Relaxed structures from a DFT study of atomic H adsorbed on Rh(111) precovered with 12.7 H per nm²

They can include metastable forms and reference structures, such as a clean host or a free molecule. Learned potentials proposed many of the starting structures, and made any amorphous part.

A slab (H21Rh100), relaxed in rev-vdW-DF2 with the first 50 atoms held:
121
Lattice="13.4753 0 0 -6.7377 11.67 0 0 0 22.5" pbc="T T F"
Rh 0 1.556 6
Rh 2.695 1.556 6
Rh 5.39 1.556 6
Rh 8.085 1.556 6
Rh 10.78 1.556 6
Rh -1.347 3.89 6
Rh 1.348 3.89 6
Rh 4.043 3.89 6
Rh 6.738 3.89 6
Rh 9.433 3.89 6
Rh -2.695 6.224 6
Rh 0 6.224 6
Rh 2.695 6.224 6
Rh 5.39 6.224 6
Rh 8.085 6.224 6
Rh -4.043 8.558 6
Rh -1.347 8.558 6
Rh 1.348 8.558 6
Rh 4.043 8.558 6
Rh 6.738 8.558 6
Rh -5.39 10.892 6
Rh -2.695 10.892 6
Rh 0 10.892 6
Rh 2.695 10.892 6
Rh 5.39 10.892 6
Rh 1.348 0.778 8.2
Rh 4.043 0.778 8.2
Rh 6.738 0.778 8.2
Rh 9.433 0.778 8.2
Rh 12.128 0.778 8.2
Rh 0 3.112 8.2
Rh 2.695 3.112 8.2
Rh 5.39 3.112 8.2
Rh 8.085 3.112 8.2
Rh 10.78 3.112 8.2
Rh -1.347 5.446 8.2
Rh 1.348 5.446 8.2
Rh 4.043 5.446 8.2
Rh 6.738 5.446 8.2
Rh 9.433 5.446 8.2
Rh -2.695 7.78 8.2
Rh 0 7.78 8.2
Rh 2.695 7.78 8.2
Rh 5.39 7.78 8.2
Rh 8.085 7.78 8.2
Rh -4.043 10.114 8.2
Rh -1.347 10.114 8.2
Rh 1.348 10.114 8.2
Rh 4.043 10.114 8.2
Rh 6.738 10.114 8.2
Rh 2.695 -0.001 10.364
Rh 8.084 -0.001 10.361
Rh 13.472 0 10.364
Rh -1.349 2.336 10.37
Rh 1.346 2.337 10.365
Rh 4.043 2.336 10.372
Rh 6.734 2.335 10.364
Rh 9.434 2.334 10.363
Rh -2.694 4.669 10.37
Rh 0 4.67 10.375
Rh 2.694 4.67 10.374
Rh 5.387 4.67 10.37
Rh 8.083 4.672 10.364
Rh -4.044 7.004 10.373
Rh -1.349 7.002 10.364
Rh 1.346 7.001 10.363
Rh 4.042 7.002 10.364
Rh 6.736 7.004 10.372
Rh -2.695 9.336 10.374
Rh -0.003 9.337 10.361
Rh 2.695 9.337 10.363
Rh 5.387 9.336 10.374
Rh 8.084 9.334 10.372
Rh -1.348 11.668 10.373
Rh 4.041 11.668 10.373
Rh 0.014 1.547 12.566
Rh 2.665 1.548 12.568
Rh 5.394 1.565 12.604
Rh 8.077 1.571 12.566
Rh 10.76 1.565 12.602
Rh -1.357 3.894 12.607
Rh 1.339 3.882 12.605
Rh 4.036 3.896 12.607
Rh 6.754 3.878 12.564
Rh 9.4 3.878 12.566
Rh -2.687 6.235 12.599
Rh 5.366 6.235 12.6
Rh 8.076 6.215 12.596
Rh 0.004 6.263 12.568
Rh 2.674 6.264 12.569
Rh -4.05 8.565 12.604
Rh -1.319 8.558 12.567
Rh 1.34 8.564 12.575
Rh 3.998 8.558 12.57
Rh 6.729 8.564 12.604
Rh -5.399 10.925 12.571
Rh -2.712 10.904 12.602
Rh 0.019 10.869 12.568
Rh 2.659 10.87 12.57
Rh 5.389 10.904 12.602
H 4.023 0.78 13.567
H 6.749 0.777 13.554
H 9.404 0.781 13.554
H 12.128 0.779 13.565
H 0 3.106 13.572
H 2.678 3.108 13.573
H 5.404 3.114 13.572
H 10.746 3.116 13.572
H 6.735 5.437 13.559
H 9.418 5.439 13.557
H -1.345 5.47 13.566
H 1.337 5.471 13.552
H 4.019 5.472 13.568
H -2.683 7.784 13.563
H 5.359 7.784 13.565
H 8.076 7.778 13.574
H -4.055 10.138 13.573
H -1.339 10.115 13.552
H 4.015 10.115 13.553
H 6.729 10.136 13.572
H 1.329 8.574 14.151
